Relaxed structures: P-4m2 Ga2AsP(112) [zincblende (110)] on Pca21 Bi2MoO6(100)

2 cells of Ga2AsP(112) on 1 of Bi2MoO6(100), with [1-10] along [001]; the film is strained by +3.1% and −1.1% in the plane and +0.0% along its normal. The learned potential PET-MAD placed the film on the substrate, for up to three pairs of terminations. DFT then relaxed up to 6 Å on each side of the interface, with the rest of the substrate held and the rest of the film rigid, and the same atoms of each slab alone.

The strained slab of P-4m2 Ga2AsP(112) [zincblende (110)] alone (24 As, 48 Ga and 24 P atoms), relaxed in r2SCAN+rVV10:
96
Lattice="5.4732 0 0 0 16.1837 0 0 0 35.84" pbc="T T F"
As 1.79 5.699 6.877
As 1.789 13.792 6.876
P 1.837 1.722 6.998
P 1.839 9.815 6.999
Ga 2.888 7.782 7.546
Ga 2.888 15.873 7.546
Ga 2.985 3.689 7.579
Ga 2.985 11.782 7.579
Ga 0.586 1.732 9.011
Ga 0.587 9.824 9.011
P 4.729 3.72 9.132
Ga 0.626 5.688 9.053
As 4.732 7.746 9.096
P 4.729 11.812 9.132
Ga 0.626 13.78 9.052
As 4.731 15.837 9.096
As 1.962 1.678 11.048
P 1.969 5.735 11.043
As 1.963 9.77 11.048
P 1.969 13.827 11.043
Ga 3.307 3.742 11.052
Ga 3.332 7.718 11.109
Ga 3.307 11.834 11.052
Ga 3.332 15.81 11.108
As 4.718 3.707 13.021
Ga 0.597 5.756 12.983
P 4.727 7.753 13.021
As 4.718 11.799 13.021
Ga 0.597 13.848 12.983
P 4.727 15.845 13.021
Ga 0.598 1.658 13.059
Ga 0.598 9.75 13.059
Ga 3.333 7.769 14.943
Ga 3.333 15.861 14.943
P 1.991 1.673 14.982
Ga 3.335 3.671 15.02
As 1.982 5.72 14.982
P 1.991 9.765 14.982
Ga 3.335 11.762 15.02
As 1.982 13.811 14.982
Ga 0.597 1.689 16.904
P 4.727 3.686 16.943
As 4.718 7.732 16.942
Ga 0.597 9.781 16.904
P 4.727 11.778 16.943
As 4.718 15.824 16.942
Ga 0.598 5.683 16.981
Ga 0.598 13.775 16.981
As 1.982 1.653 18.903
Ga 3.333 3.702 18.865
P 1.991 5.699 18.904
Ga 3.335 7.696 18.942
As 1.982 9.745 18.903
Ga 3.333 11.794 18.865
P 1.991 13.79 18.904
Ga 3.335 15.788 18.942
Ga 0.597 5.715 20.826
Ga 0.597 13.806 20.826
Ga 0.598 1.617 20.902
As 4.718 3.666 20.864
P 4.727 7.711 20.864
Ga 0.598 9.708 20.902
As 4.718 11.757 20.864
P 4.727 15.803 20.864
P 1.991 1.632 22.825
As 1.982 5.678 22.825
Ga 3.333 7.727 22.787
P 1.991 9.724 22.825
As 1.982 13.77 22.825
Ga 3.333 15.819 22.787
Ga 3.335 3.629 22.863
Ga 3.335 11.721 22.863
Ga 0.593 1.659 24.742
Ga 0.593 9.751 24.742
P 4.704 3.645 24.802
Ga 0.569 5.64 24.792
As 4.696 7.701 24.789
P 4.704 11.737 24.802
Ga 0.569 13.732 24.792
As 4.696 15.793 24.789
As 1.995 1.628 26.75
P 1.99 5.658 26.711
As 1.995 9.72 26.75
P 1.99 13.75 26.711
Ga 3.354 3.687 26.796
Ga 3.321 7.644 26.828
Ga 3.354 11.779 26.796
Ga 3.321 15.736 26.828
Ga 0.162 1.592 28.309
Ga 0.247 5.685 28.275
Ga 0.162 9.684 28.309
Ga 0.247 13.777 28.275
P 4.568 7.652 28.846
P 4.568 15.744 28.846
As 4.529 3.673 28.966
As 4.529 11.765 28.966

The interface (24 As, 28 Bi, 48 Ga, 14 Mo, 84 O and 24 P atoms), relaxed in r2SCAN+rVV10:
222
Lattice="5.4732 0 0 0 16.1837 0 0 0 56" pbc="T T F"
O 1.624 3.781 6.695
O 3.43 8.178 6.802
O 3.705 16.052 6.893
O 3.981 12.137 7.074
O 3.804 5.355 7.404
O 0.824 13.597 7.376
Bi 5.026 7.144 7.534
Bi 5.065 1.064 7.938
Mo 2.658 4.096 8.006
O 0.509 10.443 7.962
Mo 5.419 12.181 8.026
Bi 2.826 14.689 8.224
Bi 2.803 9.565 8.309
O 3.338 2.436 8.403
O 1.557 4.737 9.241
O 1.487 16.095 9.226
O 1.954 12.257 9.335
O 4.358 8.046 9.355
O 1.628 8.136 9.447
O 4.222 16.116 9.544
O 4.722 12.564 9.654
O 4.208 4.489 9.892
O 0.53 2.418 10.261
O 3.418 10.359 10.547
Bi 2.562 1.271 10.622
Bi 0.109 9.263 10.759
Mo 2.841 12.104 10.833
Mo 0.1 4.115 10.89
Bi 2.722 6.794 10.889
Bi 5.439 14.885 11.004
O 3.192 13.905 11.212
O 0.62 5.869 11.306
O 2.038 3.732 11.976
O 1.507 11.815 11.96
O 1.528 0.029 12.118
O 4.361 8.111 12.141
O 1.613 8.12 12.247
O 4.282 0.02 12.258
O 4.769 3.781 12.447
O 4.203 11.854 12.543
O 0.512 13.889 13.204
O 3.339 5.826 13.274
Mo 2.839 4.055 13.529
Bi 0.076 6.828 13.481
Bi 2.755 14.916 13.463
Mo 0.102 12.129 13.624
Bi 0.018 1.268 13.69
Bi 2.813 9.356 13.671
O 3.249 2.294 13.948
O 0.602 10.358 13.879
O 1.467 4.33 14.609
O 2.032 12.403 14.706
O 4.35 8.064 14.906
O 1.545 16.163 14.894
O 1.613 8.064 14.984
O 4.282 16.163 14.995
O 4.769 12.403 15.184
O 4.203 4.33 15.28
O 0.512 2.294 15.942
O 3.339 10.358 16.011
Bi 2.755 1.268 16.2
Bi 0.076 9.356 16.218
Mo 2.839 12.129 16.266
Mo 0.102 4.055 16.361
Bi 2.813 6.828 16.409
Bi 0.018 14.916 16.427
O 0.602 5.826 16.616
O 3.249 13.889 16.685
O 1.467 11.854 17.346
O 2.032 3.781 17.443
O 1.545 0.02 17.631
O 4.35 8.12 17.643
O 4.282 0.02 17.733
O 1.613 8.12 17.721
O 4.769 3.781 17.921
O 4.203 11.854 18.018
O 3.339 5.826 18.748
O 0.512 13.889 18.679
Bi 2.755 14.916 18.937
Mo 2.839 4.055 19.003
Bi 0.076 6.828 18.956
Bi 2.813 9.356 19.146
Mo 0.102 12.129 19.098
Bi 0.018 1.268 19.164
O 3.249 2.294 19.423
O 0.602 10.358 19.353
O 1.467 4.33 20.084
O 2.032 12.403 20.18
O 4.362 8.076 20.447
O 1.551 16.167 20.374
O 1.678 8.047 20.474
O 4.287 0.001 20.569
O 4.686 12.398 20.619
O 4.218 4.37 20.669
O 0.461 2.276 21.355
Bi 2.735 1.286 21.662
Mo 2.816 12.202 21.748
Mo 0.076 4.038 21.79
Bi 2.915 6.795 21.839
Bi 0.177 9.28 21.888
O 3.405 10.523 22.029
O 0.694 5.77 22.095
Bi 0.065 15.038 22.12
O 3.391 13.754 22.448
O 1.234 12.098 22.615
O 1.884 3.555 22.976
O 1.653 0.045 23.138
O 1.707 8.005 23.166
O 4.656 3.866 23.283
O 4.433 8.034 23.304
O 4.377 0.055 23.619
O 0.787 10.256 24.12
O 0.664 13.88 24.189
O 3.127 5.74 24.293
Bi 0.278 6.665 24.413
Mo 2.64 4.028 24.508
Mo 0.396 12.061 24.474
O 4.149 11.955 24.55
Bi 2.704 9.297 24.743
Bi 2.69 14.947 24.689
Bi 0.103 1.464 24.82
O 3.487 2.609 25.096
O 1.271 4.117 25.68
O 1.385 7.997 25.836
O 1.45 0.026 25.91
O 1.279 12.001 26.022
As 4.554 6.004 27.24
As 4.533 14.093 27.314
P 4.521 9.903 27.366
P 4.907 1.762 27.484
Ga 0.423 3.976 27.492
Ga 0.489 8.022 27.563
Ga 0.647 15.923 27.642
Ga 0.227 11.954 27.674
Ga 3.316 1.822 29.269
As 2.031 3.929 29.311
Ga 3.28 9.919 29.337
Ga 3.346 6.013 29.36
P 1.959 7.949 29.4
As 1.953 12.001 29.386
Ga 3.374 14.034 29.417
P 2.062 15.995 29.468
As 4.716 1.899 31.293
Ga 0.621 3.942 31.331
P 4.722 5.922 31.309
Ga 0.564 7.92 31.307
As 4.7 9.981 31.327
Ga 0.573 16.014 31.309
Ga 0.599 12.02 31.385
P 4.738 14.001 31.35
Ga 3.334 5.901 33.245
Ga 3.334 13.993 33.245
Ga 3.335 1.907 33.321
P 1.991 3.905 33.283
As 1.982 7.95 33.283
Ga 3.335 9.999 33.321
P 1.991 11.996 33.283
As 1.982 16.042 33.283
P 4.727 1.892 35.244
Ga 0.597 3.889 35.206
As 4.719 5.938 35.244
P 4.727 9.984 35.244
Ga 0.597 11.98 35.206
As 4.719 14.03 35.244
Ga 0.599 7.987 35.282
Ga 0.599 16.078 35.282
Ga 3.334 1.876 37.166
As 1.982 3.925 37.204
Ga 3.335 5.974 37.243
P 1.991 7.971 37.205
Ga 3.334 9.968 37.166
As 1.982 12.017 37.204
Ga 3.335 14.066 37.243
P 1.991 16.063 37.205
Ga 0.597 7.955 39.127
Ga 0.597 16.047 39.127
As 4.719 1.913 39.165
Ga 0.599 3.961 39.204
P 4.727 5.958 39.166
As 4.719 10.004 39.165
Ga 0.599 12.053 39.204
P 4.727 14.05 39.166
P 1.991 3.946 41.127
Ga 3.334 5.943 41.088
As 1.982 7.992 41.126
P 1.991 12.038 41.127
Ga 3.334 14.034 41.088
As 1.982 16.084 41.126
Ga 3.335 1.949 41.165
Ga 3.335 10.041 41.165
Ga 0.597 3.93 43.049
Ga 0.597 12.022 43.049
P 4.727 1.933 43.087
As 4.719 5.979 43.087
Ga 0.599 8.028 43.125
P 4.727 10.025 43.087
As 4.719 14.071 43.087
Ga 0.599 16.12 43.125
Ga 3.33 1.906 45.005
Ga 3.33 9.998 45.005
As 1.959 3.956 45.051
Ga 3.306 6.018 45.054
P 1.967 8.012 45.064
As 1.959 12.048 45.051
Ga 3.306 14.109 45.054
P 1.967 16.104 45.064
As 4.732 1.938 47.012
P 4.726 6 46.973
As 4.732 10.029 47.012
P 4.726 14.091 46.973
Ga 0.585 4.013 47.09
Ga 0.617 7.97 47.058
Ga 0.585 12.105 47.09
Ga 0.617 16.062 47.058
Ga 2.984 5.972 48.537
Ga 2.984 14.064 48.537
Ga 2.898 1.973 48.571
Ga 2.898 10.065 48.571
P 1.831 4.005 49.108
P 1.831 12.097 49.108
As 1.792 7.984 49.228
As 1.792 16.076 49.228

The interface (24 As, 28 Bi, 48 Ga, 14 Mo, 84 O and 24 P atoms), relaxed in r2SCAN+rVV10:
222
Lattice="5.4732 0 0 0 16.1837 0 0 0 57.6" pbc="T T F"
O 0.641 2.631 6.784
O 3.973 4.407 6.83
Bi 2.608 1.427 7.72
Mo 5.419 3.985 7.683
O 0.845 5.534 7.876
Bi 2.945 6.802 7.915
O 1.353 0.148 8.79
O 2.049 3.17 8.93
O 4.317 8.051 8.991
O 3.936 0.397 9.056
O 1.659 8 9.067
O 4.774 3.413 9.273
O 4.006 11.87 9.438
O 3.322 5.587 9.648
O 0.697 13.583 9.581
Bi 2.605 14.966 10.052
Bi 0.158 6.933 10.268
Bi 5.423 1.206 10.406
Mo 2.899 3.902 10.388
Bi 2.876 9.364 10.39
Mo 5.433 12.153 10.374
O 0.657 10.473 10.533
O 3.328 2.275 11.02
O 1.552 4.372 11.395
O 2 12.529 11.545
O 1.579 16.036 11.616
O 4.366 8.083 11.7
O 1.621 8.087 11.759
O 4.278 16.048 11.761
O 4.264 4.445 11.998
O 4.766 12.605 11.975
O 0.501 2.339 12.713
O 3.389 10.415 12.696
Bi 2.804 1.132 13.005
Bi 0.058 9.381 13.019
Mo 2.824 12.169 13.036
Mo 0.102 4.055 13.164
Bi 2.813 6.828 13.212
Bi 0.018 14.916 13.23
O 0.602 5.826 13.419
O 3.249 13.889 13.489
O 1.467 11.854 14.15
O 2.032 3.781 14.247
O 1.545 0.02 14.435
O 4.35 8.12 14.446
O 4.282 0.02 14.536
O 1.613 8.12 14.525
O 4.769 3.781 14.724
O 4.203 11.854 14.821
O 0.512 13.889 15.482
O 3.339 5.826 15.552
Bi 2.755 14.916 15.74
Mo 2.839 4.055 15.806
Bi 0.076 6.828 15.759
Bi 2.813 9.356 15.949
Mo 0.102 12.129 15.901
Bi 0.018 1.268 15.968
O 3.249 2.294 16.226
O 0.602 10.358 16.156
O 1.467 4.33 16.887
O 2.032 12.403 16.984
O 4.35 8.064 17.183
O 1.545 16.163 17.172
O 1.613 8.064 17.262
O 4.282 16.163 17.273
O 4.769 12.403 17.461
O 4.203 4.33 17.558
O 0.512 2.294 18.219
O 3.339 10.358 18.289
Bi 2.755 1.268 18.477
Bi 0.076 9.356 18.496
Mo 2.839 12.129 18.543
Mo 0.102 4.055 18.639
Bi 2.813 6.828 18.686
Bi 0.018 14.916 18.705
O 0.602 5.826 18.893
O 3.249 13.889 18.963
O 1.467 11.854 19.624
O 2.032 3.781 19.721
O 1.545 0.02 19.909
O 4.35 8.12 19.92
O 4.282 0.02 20.01
O 1.613 8.12 19.999
O 4.769 3.781 20.198
O 4.203 11.854 20.295
O 3.339 5.826 21.026
O 0.512 13.889 20.956
Bi 0.014 6.81 21.217
Bi 2.684 14.783 21.18
Mo 2.898 3.991 21.292
Bi 2.793 9.391 21.363
Mo 0.088 12.148 21.403
Bi 5.453 1.134 21.46
O 3.28 2.204 21.641
O 0.656 10.41 21.703
O 1.436 4.129 22.402
O 2.009 12.604 22.527
O 1.66 8.146 22.735
O 4.359 8.132 22.667
O 1.514 15.965 22.703
O 4.273 15.945 22.803
O 4.204 4.295 22.894
O 4.715 12.473 22.887
Mo 0.176 4.08 23.926
Bi 2.791 1.028 23.969
O 0.249 2.161 24.042
O 3.372 10.448 23.993
Bi 2.889 7.005 24.088
Bi 0.137 9.399 24.056
Mo 2.683 12.114 24.134
O 0.615 5.881 24.341
Bi 5.45 14.803 24.294
O 3.498 13.466 24.956
O 1.236 11.86 25.055
O 1.873 3.742 25.246
O 1.615 8.115 25.442
O 4.384 8.078 25.406
O 1.468 16.182 25.395
O 4.251 0.032 25.486
O 4.516 4.077 25.531
Bi 0.153 1.44 26.215
Bi 0.247 6.786 26.345
Mo 2.998 4.027 26.588
O 3.258 5.724 27.342
O 3.476 2.485 27.515
O 1.162 4.002 27.699
As 1.346 0.085 28.8
As 1.381 8.279 28.8
P 1.33 12.194 28.771
Ga 2.67 6.211 29.128
Ga 2.768 2.025 29.246
P 1.554 4.088 29.256
Ga 2.437 14.166 29.316
Ga 2.554 10.314 29.375
Ga 0.125 12.187 30.831
Ga 0.178 0.105 30.94
As 4.261 6.215 30.942
Ga 0.183 8.234 30.926
As 4.247 14.251 30.914
P 4.265 2.034 31.024
Ga 5.448 4.08 30.962
P 4.264 10.201 30.959
P 1.509 0.051 32.906
Ga 2.82 2.049 32.892
As 1.503 4.14 32.88
Ga 2.854 6.215 32.932
P 1.508 8.197 32.9
Ga 2.842 10.186 32.883
As 1.483 12.232 32.88
Ga 2.867 14.262 32.942
Ga 0.12 0.06 34.819
Ga 0.12 8.152 34.819
As 4.242 2.11 34.857
Ga 0.121 4.159 34.896
P 4.25 6.156 34.858
As 4.242 10.201 34.857
Ga 0.121 12.25 34.896
P 4.25 14.248 34.858
As 1.505 0.097 36.818
P 1.514 4.143 36.819
Ga 2.856 6.14 36.78
As 1.505 8.189 36.818
P 1.514 12.235 36.819
Ga 2.856 14.232 36.78
Ga 2.858 2.146 36.857
Ga 2.858 10.238 36.857
Ga 0.12 4.127 38.741
Ga 0.12 12.219 38.741
Ga 0.121 0.133 38.818
P 4.25 2.13 38.779
As 4.242 6.176 38.779
Ga 0.121 8.225 38.818
P 4.25 10.222 38.779
As 4.242 14.268 38.779
P 1.514 0.118 40.74
Ga 2.856 2.115 40.702
As 1.505 4.164 40.74
P 1.514 8.21 40.74
Ga 2.856 10.206 40.702
As 1.505 12.255 40.74
Ga 2.858 6.213 40.778
Ga 2.858 14.304 40.778
Ga 0.12 0.102 42.663
As 4.242 2.151 42.701
Ga 0.121 4.2 42.739
P 4.25 6.197 42.701
Ga 0.12 8.194 42.663
As 4.242 10.243 42.701
Ga 0.121 12.292 42.739
P 4.25 14.289 42.701
Ga 2.856 6.181 44.624
Ga 2.856 14.273 44.624
As 1.505 0.138 44.661
Ga 2.858 2.187 44.7
P 1.514 4.184 44.662
As 1.505 8.23 44.661
Ga 2.858 10.279 44.7
P 1.514 12.276 44.662
Ga 0.092 0.177 46.629
P 4.227 2.171 46.638
Ga 0.116 4.157 46.579
As 4.219 6.207 46.626
Ga 0.092 8.269 46.629
P 4.227 10.263 46.638
Ga 0.116 12.249 46.579
As 4.219 14.299 46.626
P 1.513 0.159 48.548
P 1.513 8.251 48.548
Ga 2.877 2.129 48.633
As 1.518 4.189 48.587
Ga 2.877 10.221 48.633
As 1.518 12.28 48.587
Ga 2.844 6.265 48.665
Ga 2.844 14.357 48.665
Ga 5.244 0.131 50.111
Ga 5.158 4.224 50.146
Ga 5.244 8.223 50.111
Ga 5.158 12.316 50.146
P 4.091 6.256 50.683
P 4.091 14.348 50.683
As 4.052 2.143 50.803
As 4.052 10.235 50.803
